SrAg5Cd (I-4m2)

SrAg5Cd was modelled from SrAg5In (I-4m2; itself a constructed crystal) by replacing In by Cd.

Method
The geometry is from r2SCAN (our DFT code, 500 eV cutoff) under symmetry constraints. Values from PBEsol (our DFT code) and the machine-learned potential SevenNet-l3i5 follow a separate relaxation.

Computing times, on virtual CPUs of a shared AMD EPYC server
Method | k-points | One run
r2SCAN (our DFT code) | 9×9×9 | 1.7 min on 1 CPU
PBEsol (our DFT code) | 9×9×9 | 83 s on 1 CPU
MS-B86bl (VASP) | 9×9×9 | not given
SCAN (VASP) | 9×9×9 | not given
HSE12s (our DFT code) | 7×7×7 | 73 s on 8 CPUs
HSE06 (our DFT code) | 7×7×7 | 71 s on 8 CPUs
SevenNet-l3i5 | n/a | under 1 s on 1 CPU
One run is the wall time to compute the 7-atom cell from scratch, at fixed geometry with those k-points, plus any analysis of its bands, orbitals and charges, which differs between methods.

The resistivity is only the part that phonons cause in a perfect, ordered crystal, by the Boltzmann equation with harmonic phonons and no thermal expansion. In tests, half of 74 compounds measured 1.1 to 2 times r2SCAN's value, or 1.2 to 2.1 times PBEsol's, in part from their defects. A quarter measured more, carbides often several times as much, and a few about a third less than was computed. The mean over directions is the inverse of the mean conductivity, and is near a polycrystal's value.

Structure
The crystal is tetragonal (I-4m2). Its primitive cell in POSCAR format:
SrAg5Cd
1.0
-3.6278 3.6278 2.7727
3.6278 -3.6278 2.7727
3.6278 3.6278 -2.7727
Sr Ag Cd
1 5 1
Direct
0 0 0
0.75 0.25 0.5
0.307 0.307 0.614
0.693 0.307 0
0.693 0.693 0.386
0.307 0.693 0
0.25 0.75 0.5

Stability
At 0 K, r2SCAN finds no imaginary vibration in a supercell of 56 atoms.

Properties
Formation energy (eV/atom): r2SCAN gives −0.175, PBEsol gives −0.172, SevenNet-l3i5 gives −0.188
Volume per atom (Å³): r2SCAN gives 20.85, PBEsol gives 20.10, SevenNet-l3i5 gives 21.64
Resistivity from phonons at 300 K (mean over directions), in μΩ cm: r2SCAN gives 11.7, PBEsol gives 10.5
Bulk modulus (GPa): PBEsol gives 78, SevenNet-l3i5 gives 60

It has no band gap in r2SCAN. It has none in HSE12s or HSE06 either.